Relaxed point defects in Gd3Al5O12 (Ia-3d)

Each is one defect in a periodic cell, named by the atoms that it adds and removes. Nearby atoms may have rearranged, and its site needn't be the most stable one. Unless it was free, the lattice is the bulk crystal's, which may come from another functional.

One interstitial O atom (Al20Gd12O49), relaxed in r2SCAN with the lattice free:
81
Lattice="6.0918 6.0665 -6.0815 6.0651 6.0602 6.0484 6.0786 -6.0801 6.0548" pbc="T T T"
O 7.278 3.618 -3.396
Al 9.108 3.04 -3.031
Gd 7.604 6.05 -3.038
O 9.511 4.821 -2.428
O 5.702 5.408 -1.801
Gd 6.078 2.986 -1.526
O 8.539 2.621 -1.245
O 3.643 3.408 -1.24
O 9.7 8.696 -1.25
O 7.943 6.345 -0.608
O 11.559 4.239 -0.419
Al 6.084 -0.019 0.002
Al 12.163 -0.015 -0.014
Gd 3.039 1.506 -0.001
Al 9.124 1.492 -0.004
Gd 9.159 4.503 -0.013
Al 6.13 5.901 0.02
Al 12.132 6.033 -0.027
Al 9.117 7.55 -0.019
O 5.475 1.757 0.387
O 6.679 4.185 0.391
O 11.553 10.327 0.363
O 1.784 -0.368 0.587
O 7.89 0.378 0.598
O 10.355 6.422 0.582
O 9.714 2.617 1.23
Al 6.073 2.971 1.526
Gd 12.168 3.008 1.47
Al 12.117 9.101 1.508
O 5.699 -0.629 1.801
O 11.778 0.567 1.801
O 12.548 5.457 1.771
O 9.503 -1.258 2.431
O 3.419 1.211 2.438
O 8.718 4.802 2.438
O 4.84 3.61 2.633
O 10.895 8.484 2.63
O 7.306 2.401 2.659
Al 4.552 -0.03 3.027
Gd 7.605 -0.011 3.029
Al 10.643 -0.031 3.038
Al 3.038 3.033 3.011
Al 9.121 3.003 3.038
Al 7.586 6.031 3.033
Gd 10.621 6.045 3.001
Al 13.668 6.035 3.019
Al 9.107 9.08 3.019
O 13.418 2.494 3.329
O 10.938 3.654 3.332
O 7.322 -2.462 3.415
O 9.513 1.207 3.623
O 14.834 4.824 3.591
O 8.715 7.275 3.613
O 12.524 6.629 4.241
O 5.683 0.571 4.259
O 6.433 5.461 4.259
Al 6.076 -3.055 4.531
Gd 6.049 3.03 4.54
Al 12.199 3.145 4.465
O 8.475 3.4 4.828
O 16.427 6.431 5.444
O 7.849 -0.423 5.466
O 12.189 1.631 5.505
O 10.338 5.644 5.461
O 12.82 4.297 5.65
O 6.661 -4.285 5.666
O 10.951 2.412 5.731
Al 9.136 -1.519 6.029
Gd 15.199 4.527 6.041
Al 9.079 4.538 6.06
Gd 8.912 1.507 6.151
O 6.593 1.788 6.455
O 10.361 -0.335 6.587
O 8.558 -2.653 7.262
O 14.596 2.606 7.272
O 9.543 3.464 7.363
Gd 12.189 3.016 7.554
O 12.533 0.518 7.84
O 8.693 1.214 8.515
Gd 10.624 0.002 9.082
O 10.916 2.416 9.436

One interstitial Ag atom (AgAl20Gd12O48, net moment 1 μB), relaxed in r2SCAN with the lattice free:
81
Lattice="6.1137 6.0725 -6.128 6.071 6.0472 6.0602 6.1548 -6.156 6.0857" pbc="T T T"
O 7.31 3.581 -3.436
Gd 7.627 6.053 -3.076
O 9.542 4.832 -2.547
O 5.723 5.501 -1.774
Gd 5.985 3.01 -1.622
O 8.862 2.517 -1.407
O 3.631 3.4 -1.23
O 9.553 8.699 -1.186
O 7.841 6.386 -0.582
O 11.638 4.195 -0.455
Gd 9.254 4.489 -0.156
Al 9.37 1.497 -0.101
Al 12.186 6.031 -0.07
Gd 3.023 1.513 0.039
Al 9.071 7.537 0.02
Al 12.194 12.073 -0.037
O 7.219 3.585 0.18
O 5.461 1.63 0.297
O 11.617 10.29 0.311
O 10.356 6.411 0.529
O 1.804 -0.393 0.626
O 7.926 0.64 0.56
Al 6.981 2.083 1.081
O 9.816 2.613 1.196
Ag 5.562 4.127 1.32
Al 12.163 9.053 1.437
Gd 12.228 2.99 1.477
O 12.538 5.432 1.729
O 5.685 -0.573 1.758
O 11.88 0.482 1.801
O 8.705 4.766 2.421
O 9.651 -1.346 2.479
O 3.387 1.266 2.477
O 10.89 8.458 2.546
O 7.422 2.237 2.735
Gd 10.592 6.021 2.93
Al 10.737 -0.075 3.044
Al 4.559 0.021 3.007
Al 9.179 2.968 3.048
Al 7.565 6.022 2.99
Al 13.655 6.059 2.966
Gd 7.674 -0.199 3.083
Al 15.171 3.013 3.122
O 4.568 3.818 3.072
O 13.407 2.382 3.398
O 10.949 3.603 3.368
O 7.412 -2.546 3.5
O 9.614 1.153 3.633
O 8.713 7.26 3.588
O 14.704 4.849 3.675
O 12.481 6.64 4.179
O 5.68 0.535 4.27
O 6.468 5.5 4.273
Gd 6.039 2.993 4.491
Al 12.182 3.047 4.495
Al 6.144 -3.132 4.572
O 8.522 3.356 4.817
O 10.27 5.6 5.394
O 7.881 -0.469 5.492
O 16.551 6.3 5.489
O 12.748 4.284 5.615
O 6.711 -4.35 5.741
O 11.609 1.865 5.666
Al 12.001 5.925 5.922
Al 9.125 -1.59 6.049
Al 12.176 0.201 5.97
Gd 9.071 1.475 6.058
Al 9.065 4.495 6.053
Gd 15.162 4.46 6.133
O 6.657 1.744 6.445
O 10.376 -0.394 6.533
O 8.581 -2.695 7.335
O 14.61 2.497 7.334
O 9.683 3.38 7.285
Gd 12.256 3.091 7.598
O 12.557 0.417 7.818
O 8.725 1.162 8.452
Al 9.154 2.974 9.048
Al 15.244 2.893 9.086
Gd 10.597 -0.015 9.278
O 11.028 2.38 9.427

One interstitial H atom (Al20Gd12HO48, net moment 1 μB), relaxed in r2SCAN with the lattice free:
81
Lattice="6.0212 6.0579 -6.0332 6.078 6.0453 6.0773 6.0514 -6.0755 -6.0205" pbc="T T T"
O 11.7 0.586 -10.31
Al 10.57 -0.015 -9.055
Al 9.054 3.011 -9.038
O 13.306 2.392 -8.645
O 9.436 1.209 -8.456
Al 12.079 2.991 -7.514
O 8.444 3.383 -7.25
O 6.66 -4.276 -6.621
O 7.8 -0.408 -6.597
O 11.481 1.763 -6.385
O 12.709 4.206 -6.384
Al 9.03 -1.541 -6.009
Al 6.008 -0.002 -5.996
Al 12.075 -0.047 -6.024
Gd 9.048 1.484 -6.015
Al 9.032 4.507 -6.014
Gd 15.11 4.498 -5.986
Al 12.114 5.998 -5.996
O 6.612 1.777 -5.638
O 7.812 5.685 -5.481
O 10.277 -0.42 -5.423
O 13.9 6.393 -5.392
O 8.467 -2.685 -4.779
O 9.616 3.378 -4.779
O 14.511 2.6 -4.742
Gd 6.048 -3.024 -4.487
Al 6.012 2.998 -4.509
Gd 12.084 2.986 -4.51
O 6.405 -0.612 -4.211
O 12.462 0.532 -4.217
O 11.714 5.41 -4.198
O 8.679 1.19 -3.584
O 15.512 4.798 -3.567
O 9.473 7.268 -3.556
O 4.75 2.422 -3.42
O 7.243 3.587 -3.381
O 13.331 8.477 -3.348
Al 7.557 -0.048 -2.992
Gd 10.571 -0.043 -2.991
Al 9.032 2.997 -2.989
Al 15.112 3.017 -2.954
Gd 7.552 6.039 -3.018
Al 10.585 6.024 -2.974
Gd 13.615 6.04 -2.977
Al 9.051 9.063 -2.996
Gd 4.508 0.049 -2.915
O 4.834 -2.481 -2.617
O 10.838 2.424 -2.62
O 13.305 3.635 -2.6
O 8.695 -1.277 -2.4
O 2.444 1.237 -2.354
O 9.444 4.797 -2.394
O 5.646 5.473 -1.804
O 6.478 0.545 -1.736
O 11.716 6.61 -1.741
Gd 5.985 2.944 -1.487
Al 12.008 3.129 -1.53
Gd 12.077 9.031 -1.469
H 13.416 1.51 -1.257
O 8.491 2.608 -1.187
O 3.569 3.433 -1.23
O 9.646 8.685 -1.192
O 7.827 6.426 -0.568
O 4.305 -0.496 -0.534
O 10.338 0.347 -0.539
O 11.485 4.235 -0.303
Al 9.092 1.481 0.039
Al 9.059 7.548 0.039
Al 12.074 12.005 0.047
Gd 3.242 1.489 0.051
Gd 9.052 4.522 0.058
O 6.627 4.24 0.399
O 11.499 10.271 0.434
O 5.529 1.74 0.478
O 10.292 6.428 0.627
O 9.692 2.608 1.272
Al 6.086 3.017 1.554
O 8.706 4.794 2.477
O 4.831 3.601 2.66
Al 7.534 5.979 3.016
O 6.419 5.411 4.274

One interstitial He atom (Al20Gd12HeO48), relaxed in r2SCAN with the lattice free:
81
Lattice="6.0611 6.0612 -6.0636 6.0588 6.0588 6.0588 6.0612 -6.0636 6.0612" pbc="T T T"
O 7.295 3.607 -3.421
Gd 7.571 6.048 -3.045
O 9.474 4.816 -2.451
O 5.667 5.454 -1.814
Gd 6.057 3.017 -1.53
O 9.647 8.669 -1.251
O 8.494 2.634 -1.244
O 3.62 3.407 -1.247
O 7.846 6.423 -0.605
O 11.521 4.249 -0.404
Gd 3.026 1.503 -0.015
Al 9.084 1.508 -0.005
Gd 9.084 4.532 -0.015
Al 6.056 6.045 -0.019
Al 9.075 7.557 -0.014
O 5.467 1.778 0.361
O 6.647 4.246 0.369
O 11.552 10.312 0.392
O 1.8 -0.391 0.587
O 7.85 0.372 0.583
O 10.313 6.431 0.575
O 9.674 2.642 1.224
Al 6.057 3.007 1.494
Gd 12.115 3.017 1.499
Al 12.125 9.075 1.504
O 5.672 -0.606 1.786
O 11.737 0.586 1.79
O 12.491 5.458 1.774
O 9.468 -1.246 2.42
O 3.404 1.212 2.416
O 8.701 4.819 2.423
O 7.291 2.419 2.63
O 4.82 3.58 2.607
O 10.886 8.486 2.63
Al 4.538 -0.011 3.015
Gd 7.57 -0.018 3.02
Al 10.603 -0.013 3.014
Al 3.016 3.01 3.008
Al 9.089 3.02 3.014
Gd 10.6 6.048 3.013
Al 13.624 6.049 3.004
Al 7.575 6.057 3.012
Al 9.087 9.076 3.018
O 7.287 -2.451 3.401
O 13.341 2.415 3.394
O 10.884 3.611 3.403
O 9.469 1.217 3.608
O 14.737 4.811 3.576
O 8.709 7.287 3.603
O 5.673 0.582 4.248
O 6.463 5.485 4.25
O 12.499 6.638 4.242
Al 6.057 -3.046 4.534
Gd 6.082 2.989 4.531
Al 12.117 3.014 4.528
He 4.539 4.532 4.531
O 8.489 3.398 4.814
O 10.316 5.658 5.45
O 7.854 -0.398 5.454
O 16.38 6.454 5.481
O 6.656 -4.27 5.668
O 11.523 1.785 5.662
O 12.711 4.247 5.663
Al 9.084 -1.531 6.049
Al 6.051 -0.018 6.048
Gd 9.089 1.501 6.042
Al 9.082 4.533 6.047
Al 12.111 6.047 6.041
Gd 15.118 4.53 6.072
Al 6.061 6.055 6.054
O 6.652 1.78 6.432
O 10.317 -0.397 6.642
O 8.485 -2.666 7.272
O 14.548 2.629 7.281
O 9.677 3.4 7.277
Gd 12.111 3.019 7.56
O 12.501 0.582 7.84
O 8.699 1.221 8.479
Gd 10.6 0.012 9.049
Al 9.083 3.019 9.08
O 10.883 2.419 9.458

One interstitial Na atom (Al20Gd12NaO48, net moment 1 μB), relaxed in r2SCAN with the lattice free:
81
Lattice="6.1198 6.0957 -6.1308 6.0476 6.1155 6.0785 6.0332 -6.0812 6.0586" pbc="T T T"
O 7.316 3.62 -3.484
Gd 7.623 6.059 -3.108
O 5.735 5.558 -1.794
Gd 6.089 3.048 -1.579
O 9.853 8.907 -1.39
O 8.565 2.66 -1.283
O 3.628 3.472 -1.247
Al 9.908 7.23 -1.015
O 8.309 6.48 -0.941
O 11.578 4.311 -0.45
Gd 3.013 1.55 -0.059
Al 12.114 0.046 -0.012
Al 9.103 1.504 -0.042
Gd 9.196 4.514 0.012
Al 12.222 6.069 0.035
O 5.496 1.831 0.343
O 6.656 4.328 0.335
O 11.567 10.43 0.357
O 7.87 0.379 0.54
O 10.48 6.544 0.512
O 1.799 -0.37 0.574
Na 8.49 7.194 1.112
O 9.661 2.592 1.242
Al 6.075 3.075 1.474
Gd 12.082 3.102 1.492
Al 12.114 9.156 1.458
O 5.736 -0.576 1.72
O 11.749 0.635 1.78
O 12.606 5.528 1.767
O 3.4 1.255 2.43
O 8.646 4.869 2.436
O 9.494 -1.104 2.508
O 7.274 2.45 2.647
O 4.853 3.717 2.583
O 10.86 8.621 2.597
Al 4.511 -0.065 2.825
Al 9.06 -2.9 3.032
Gd 7.594 0.027 2.998
Al 10.631 0.106 3.049
Al 9.101 3.061 3.021
Gd 10.638 6.042 2.982
Al 13.677 6.159 3.004
Al 7.539 6.061 3.127
O 13.403 2.532 3.351
O 10.883 3.618 3.444
O 7.245 -2.336 3.516
O 3.456 -1.299 3.468
O 14.815 4.925 3.544
O 8.664 7.366 3.539
O 9.467 1.296 3.676
O 12.532 6.743 4.218
O 5.357 0.641 4.257
O 6.394 5.535 4.325
Al 12.174 3.042 4.525
Gd 6.11 3.217 4.526
Al 6.024 -3.034 4.564
O 8.478 3.504 4.809
O 7.798 -0.318 5.441
O 16.394 6.518 5.436
O 10.308 5.762 5.468
O 12.68 4.342 5.601
O 6.607 -4.272 5.697
O 11.639 1.794 5.691
Al 9.021 -1.484 6.027
Al 9.083 4.622 6.05
Gd 15.141 4.554 6.024
Al 12.141 6.138 5.992
Al 11.956 -0.037 6.068
Gd 9.045 1.595 6.055
O 6.626 1.858 6.405
O 10.231 -0.334 6.632
O 8.471 -2.622 7.257
O 9.66 3.455 7.252
O 14.363 3.103 7.428
Gd 12.121 3.162 7.58
O 12.507 0.545 7.843
O 8.675 1.293 8.506
Al 9.054 -2.94 9.027
Gd 10.557 0.076 9.12
Al 9.062 3.064 9.095
O 10.884 2.454 9.47

One interstitial B atom (Al20BGd12O48, net moment 1 μB), relaxed in r2SCAN with the lattice free:
81
Lattice="-6.0776 -6.1398 -6.0267 6.0135 -6.0375 -6.0656 5.9747 -6.1228 6.1127" pbc="T T T"
O -0.466 -11.615 -10.259
Gd 1.418 -12.09 -9.063
O 1.312 -9.551 -8.979
Al -3.007 -9.164 -9.016
O 3.291 -13.367 -8.433
Al 0.276 -8.876 -7.722
O 3.523 -9.467 -7.283
B 0.414 -10.564 -6.688
O 1.504 -11.621 -6.558
O 0.617 -7.695 -6.455
O 5.342 -13.975 -6.442
O -0.816 -10.853 -6.074
Gd 2.903 -13.722 -5.981
Al 2.929 -10.565 -6.026
Al -3.047 -7.637 -6.026
Gd 2.999 -7.538 -6.023
Al 6.02 -6.051 -6.043
O 5.407 -7.856 -5.655
O 4.085 -11.797 -5.493
O -4.28 -6.499 -5.417
O 1.785 -5.599 -5.446
O 3.512 -15.607 -4.764
O 2.413 -9.458 -4.765
O -2.478 -8.767 -4.787
Gd 5.915 -15.223 -4.559
Gd -0.031 -9.099 -4.584
Al 5.977 -9.102 -4.527
O 6.33 -12.736 -4.271
O -0.409 -6.679 -4.249
O 0.296 -11.877 -4.129
O 3.359 -7.299 -3.574
O -2.645 -4.887 -3.633
O 2.584 -13.505 -3.51
O 4.755 -9.742 -3.407
O 7.212 -8.497 -3.407
O 1.243 -3.649 -3.377
Gd 4.446 -12.197 -2.986
Al 7.473 -12.134 -3.041
Al -3.083 -9.16 -2.989
Al 2.957 -9.141 -2.999
Al -1.558 -6.127 -3.007
Gd 1.482 -6.064 -3.016
Al 4.513 -6.087 -2.959
Al 1.435 -12.31 -2.888
O 4.794 -14.617 -2.582
O -1.301 -9.786 -2.634
O 1.152 -8.575 -2.625
O 8.599 -13.369 -2.434
O 2.544 -11 -2.408
O 3.413 -4.819 -2.398
O 6.341 -11.559 -1.789
O -0.436 -5.511 -1.78
O 5.581 -6.788 -1.705
Al -0.078 -9.189 -1.507
Gd 5.988 -9.172 -1.521
Gd -0.014 -3.048 -1.493
O 8.44 -9.474 -1.208
O 3.538 -8.808 -1.24
O 2.445 -2.666 -1.201
O 1.725 -6.489 -0.609
O 4.145 -12.611 -0.538
O 10.206 -11.772 -0.532
O 0.467 -10.448 -0.354
Gd 2.913 -10.719 0.023
Al 8.991 -10.615 0.046
Al 2.883 -7.694 -0.03
Al -0.081 -6.119 -0.005
Al 5.951 -12.146 0.059
Gd 2.951 -4.6 0.073
Al 5.769 -6.438 0.246
O 5.351 -10.404 0.417
O 6.604 -8.024 0.449
O 0.518 -4.31 0.397
O 4.063 -6.695 0.769
O 2.36 -8.833 1.173
Al 5.984 -9.244 1.588
O 2.578 -4.839 2.458
O 4.769 -8.618 2.709
Al 3.006 -9.152 2.986
Gd 4.475 -6.06 3.134
O 6.378 -6.749 4.374

One interstitial F atom (Al20FGd12O48, net moment 1 μB), relaxed in r2SCAN with the lattice free:
81
Lattice="6.0743 6.0689 -6.0695 6.095 6.0554 6.0767 6.071 -6.0522 -6.0559" pbc="T T T"
O 11.778 0.563 -10.287
Al 9.128 3.039 -9.055
Al 10.652 -0.006 -9.041
O 13.431 2.502 -8.755
O 9.525 1.239 -8.47
Al 12.189 3.043 -7.57
O 8.537 3.422 -7.26
O 7.86 -0.327 -6.68
O 11.6 1.806 -6.431
O 12.778 4.265 -6.42
O 7.581 -2.959 -6.21
Al 9.019 -1.553 -6.163
Al 6.065 0.004 -6.037
Gd 9.145 1.505 -6.016
Gd 15.183 4.533 -5.98
Al 9.129 4.567 -6.04
Al 6.064 5.944 -6.009
Al 12.186 6.059 -6.036
O 6.695 1.774 -5.623
O 10.315 -0.4 -5.51
O 7.904 5.753 -5.476
O 13.969 6.454 -5.437
O 14.619 2.633 -4.755
O 9.714 3.434 -4.809
Gd 5.954 -3.072 -4.565
F 9.047 -2.452 -4.586
Al 6.107 2.998 -4.495
Gd 12.161 3.034 -4.5
O 6.522 -0.639 -4.239
O 12.542 0.575 -4.204
O 11.774 5.493 -4.242
O 8.775 1.223 -3.566
O 15.621 4.834 -3.583
O 9.538 7.344 -3.579
O 4.868 2.41 -3.382
O 7.342 3.624 -3.389
O 13.445 8.5 -3.38
Gd 4.583 0.004 -3.009
Al 7.634 -0.021 -2.988
Gd 10.671 0.01 -2.958
Al 3.066 3.031 -3.002
Al 9.168 3.051 -2.995
Gd 7.618 6.09 -3.001
Al 10.657 6.078 -2.995
Gd 13.698 6.083 -3.013
Al 9.223 9.083 -2.838
O 13.431 3.694 -2.691
O 4.852 -2.438 -2.606
O 10.972 2.531 -2.619
O 8.771 -1.241 -2.355
O 2.648 1.24 -2.37
O 9.493 4.869 -2.427
O 6.49 0.583 -1.767
O 5.746 5.473 -1.776
O 11.784 6.679 -1.768
Gd 6.125 3.042 -1.483
Gd 12.247 9.074 -1.45
Al 12.278 3.149 -1.433
O 8.564 2.651 -1.196
O 3.787 3.424 -1.243
O 9.741 8.688 -1.129
O 4.305 -0.386 -0.568
O 7.904 6.454 -0.551
O 10.317 0.304 -0.548
O 12.203 1.642 -0.456
O 11.446 4.337 -0.364
Al 9.133 1.506 0.029
Gd 9.132 4.555 0.03
Al 6.071 6.048 0.03
Gd 3.188 1.534 0.054
Al 9.135 7.556 0.086
O 5.523 1.806 0.44
O 6.685 4.263 0.432
O 11.602 10.278 0.45
O 10.377 6.456 0.68
O 9.719 2.629 1.277
Al 6.123 3.041 1.584
O 8.769 4.83 2.493
O 4.954 3.61 2.799
Al 7.623 6.05 3.094
O 6.507 5.412 4.323

One interstitial Cu atom (Al20CuGd12O48, net moment 1 μB), relaxed in r2SCAN with the lattice free:
81
Lattice="-6.1382 -6.1121 -6.0784 6.072 -6.0545 -6.0702 6.0805 -6.0697 6.0939" pbc="T T T"
O -0.411 -11.597 -10.419
Gd 1.479 -12.164 -9.118
Al 3.015 -9.12 -9.081
O 1.158 -9.701 -8.744
O 3.352 -13.435 -8.555
Al -0.061 -9.115 -7.571
O 3.569 -9.511 -7.316
O 1.755 -11.78 -6.703
O -0.626 -10.354 -6.454
O 0.543 -7.878 -6.452
O 5.375 -13.827 -6.382
Gd 2.977 -13.679 -6.108
Al -0.043 -12.134 -6.107
Al 2.949 -10.622 -6.084
Al -3.121 -7.61 -6.126
Gd 2.96 -7.601 -6.083
Al -0.043 -6.09 -6.073
Al 5.891 -12.077 -5.97
Al 6.044 -6.303 -6.017
O 5.463 -7.977 -5.708
O -4.358 -6.463 -5.536
O 1.777 -5.664 -5.518
O 4.156 -11.726 -5.427
O 2.399 -9.483 -4.856
O -2.602 -8.767 -4.916
O 3.582 -15.566 -4.847
Gd 5.952 -15.192 -4.487
Al 6.042 -9.167 -4.539
Gd -0.099 -9.132 -4.498
O 0.339 -11.611 -4.3
O -0.439 -6.658 -4.289
O 6.359 -12.764 -4.224
O 3.472 -7.286 -3.673
O 2.583 -13.382 -3.62
O -2.696 -4.885 -3.609
O 1.257 -3.592 -3.509
O 4.81 -9.721 -3.408
O 7.268 -8.516 -3.44
Al 3.042 -9.095 -3.088
Al 4.586 -6.059 -3.077
Gd 1.535 -5.944 -3.1
Al 2.97 -15.172 -3.032
Gd 4.469 -12.153 -2.983
Al 7.518 -12.178 -3.009
Al 1.446 -12.136 -3.026
Al -1.564 -6.138 -3.033
O -1.485 -9.914 -2.918
O 1.289 -8.374 -2.783
O 4.765 -14.581 -2.598
O 2.59 -10.891 -2.46
O 3.5 -4.798 -2.499
O 8.687 -13.375 -2.391
O 6.397 -11.561 -1.775
O 5.711 -6.635 -1.833
O -0.449 -5.549 -1.78
Gd 0.036 -3.176 -1.559
Gd 6.072 -9.12 -1.519
Cu -0.543 -10.287 -1.399
O 2.401 -2.599 -1.283
O 8.506 -9.497 -1.245
O 3.634 -8.748 -1.229
Al 0.763 -8.29 -1.15
O 4.216 -12.542 -0.573
O 1.716 -6.813 -0.602
O 10.37 -11.743 -0.52
O 0.915 -9.872 -0.32
Gd 2.94 -4.563 -0.095
Al 9.094 -10.602 0.015
Gd 3.068 -10.637 0.072
Al 3.163 -7.646 0.069
O 5.468 -10.332 0.398
O 6.647 -7.856 0.35
O 0.542 -4.358 0.421
O 4.286 -6.418 0.546
O 2.574 -8.699 1.333
Al 6.076 -9.08 1.503
O 2.514 -4.911 2.378
O 4.866 -8.539 2.682
Gd 4.49 -6.131 2.903
Al 2.966 -3.095 2.952
O 6.432 -6.566 4.31

One interstitial Mg atom (Al20Gd12MgO48, net moment 2 μB), relaxed in r2SCAN with the lattice free:
81
Lattice="6.0608 6.0363 -6.1033 6.0611 6.027 6.0942 6.1375 -6.1038 -6.0939" pbc="T T T"
O 11.78 0.492 -10.434
Al 10.684 -0.028 -9.145
O 13.552 2.223 -9.026
O 9.522 1.201 -8.618
O 8.571 3.341 -7.334
Mg 13.35 2.309 -7.181
Al 11.221 3.716 -7.245
O 7.926 -0.43 -6.707
O 10.411 5.262 -6.704
O 11.435 2.065 -6.587
O 6.716 -4.296 -6.48
O 12.8 4.187 -6.536
Al 9.171 -1.578 -6.181
Al 6.139 -0.053 -6.098
Gd 15.308 4.5 -6.077
Gd 9.158 1.437 -5.999
Al 8.948 4.45 -6.017
Al 12.287 6.021 -6.046
O 6.676 1.777 -5.742
O 10.42 -0.477 -5.578
O 7.832 5.673 -5.55
O 14.024 6.364 -5.496
O 8.65 -2.724 -4.967
O 14.593 2.563 -4.897
O 9.619 3.409 -4.781
Al 6.072 3.01 -4.62
Gd 6.145 -3.072 -4.535
Gd 12.072 2.897 -4.464
O 12.584 0.47 -4.367
O 6.51 -0.624 -4.304
O 11.805 5.386 -4.294
O 15.615 4.743 -3.655
O 9.578 7.194 -3.73
O 8.694 1.179 -3.607
O 4.793 2.43 -3.555
O 7.273 3.578 -3.451
O 13.381 8.421 -3.458
Gd 7.603 6.004 -3.187
Gd 10.651 -0.008 -3.107
Gd 4.547 0.076 -3.094
Al 15.195 2.953 -3.073
Al 10.657 5.979 -3.062
Al 7.62 -0.11 -3.035
Al 9.08 2.967 -3.009
Gd 13.704 5.956 -3.03
O 4.781 -2.365 -2.806
O 10.902 2.412 -2.566
O 13.411 3.544 -2.634
O 8.782 -1.344 -2.516
O 2.579 1.23 -2.518
O 9.478 4.795 -2.422
O 6.5 0.471 -1.782
O 5.714 5.539 -1.81
O 11.776 6.585 -1.815
Gd 6.007 2.881 -1.581
Gd 12.148 9.027 -1.57
Al 12.185 2.974 -1.481
O 3.644 3.427 -1.322
O 8.498 2.587 -1.245
O 9.538 8.634 -1.233
O 10.387 0.343 -0.625
O 7.828 6.553 -0.559
O 11.585 4.21 -0.374
Al 12.178 -0.03 -0.053
Gd 3.124 1.479 -0.117
Al 9.155 1.47 -0.041
Gd 9.133 4.477 -0.025
Al 6.061 5.857 0.016
Al 9.228 7.51 0.105
O 6.673 4.157 0.334
O 11.542 10.261 0.322
O 5.531 1.69 0.393
O 10.394 6.353 0.592
O 9.71 2.608 1.185
Al 6.091 2.948 1.503
O 8.673 4.78 2.399
O 4.862 3.545 2.628
Al 3.078 2.979 2.888
Al 9.089 2.968 2.96
Al 7.551 6.001 2.996
O 6.44 5.437 4.253

One interstitial Ni atom (Al20Gd12NiO48), relaxed in r2SCAN with the lattice free:
81
Lattice="-6.125 -6.0816 6.0826 6.1085 -6.0632 -6.0812 6.1096 -6.0647 6.0838" pbc="T T T"
O 7.36 -8.514 -3.425
Al 4.549 -6.062 -3.118
Al 9.146 -9.085 -3.015
Al 3.061 -3.047 -3.047
O 3.415 -4.851 -2.482
O 5.675 -6.711 -1.905
Gd 6.142 -9.203 -1.548
O 8.532 -9.463 -1.207
O 3.625 -8.716 -1.242
O 2.47 -2.666 -1.234
O 1.781 -6.465 -0.625
O 0.587 -10.363 -0.405
Al 5.748 -6.292 -0.178
Al -0.005 -12.152 0.018
Gd 3.07 -10.638 -0.004
Al 9.15 -10.599 0.014
Al 2.961 -7.628 -0.015
Al 0.026 -6.108 -0.003
Gd 2.988 -4.545 0.018
O 6.581 -7.914 0.317
O 5.493 -10.38 0.376
O 0.6 -4.259 0.371
O 1.82 -12.526 0.594
O 7.908 -11.748 0.585
O 4.171 -6.49 0.611
O 2.428 -8.753 1.231
Gd -0.008 -9.122 1.516
Al 6.074 -9.137 1.506
Al 0.015 -3.031 1.523
O 5.704 -12.72 1.811
O -0.399 -11.536 1.79
O 0.43 -6.693 1.805
O 9.519 -13.368 2.429
O 3.447 -10.894 2.445
O 2.659 -4.836 2.475
O 7.336 -9.693 2.632
O 4.87 -8.485 2.622
O -1.205 -3.643 2.668
Gd 1.542 -12.137 3.01
Gd 7.612 -12.143 3.035
Al 3.068 -9.092 3.028
Gd -1.514 -6.115 3.032
Al 1.535 -6.093 3.043
Al -3.036 -3.057 3.031
Al 4.564 -12.137 3.053
Gd 4.57 -6.031 3.141
O 7.328 -14.614 3.385
O 1.24 -9.684 3.43
O -1.243 -8.539 3.416
O 3.436 -13.393 3.587
O 2.671 -7.309 3.641
O -3.378 -4.858 3.682
O 5.702 -11.551 4.283
O 6.516 -6.701 4.332
O 0.385 -5.524 4.278
Gd 6.143 -9.057 4.543
Al 6.097 -15.189 4.554
Al -0.018 -9.145 4.569
O 3.796 -9.383 4.806
O 2.22 -11.649 5.183
O -1.812 -6.498 5.496
O 4.284 -5.679 5.507
O 5.527 -13.956 5.699
O -0.744 -10.372 5.659
O 0.58 -7.912 5.717
Al 3.382 -10.573 6.015
Gd 3.018 -13.605 6.098
Al -3.066 -7.606 6.077
Gd 3.031 -7.586 6.089
Al -0.012 -6.101 6.084
O 5.527 -7.853 6.5
O 4.423 -11.793 6.726
Ni 1.301 -11.263 6.725
O 3.629 -15.55 7.32
O 2.655 -9.517 7.289
O -2.499 -8.742 7.321
Gd -0.149 -9.055 7.625
O 0.313 -11.316 8.242
O 2.649 -13.396 8.589
Al 1.551 -12.134 9.221
O -1.325 -9.665 9.57
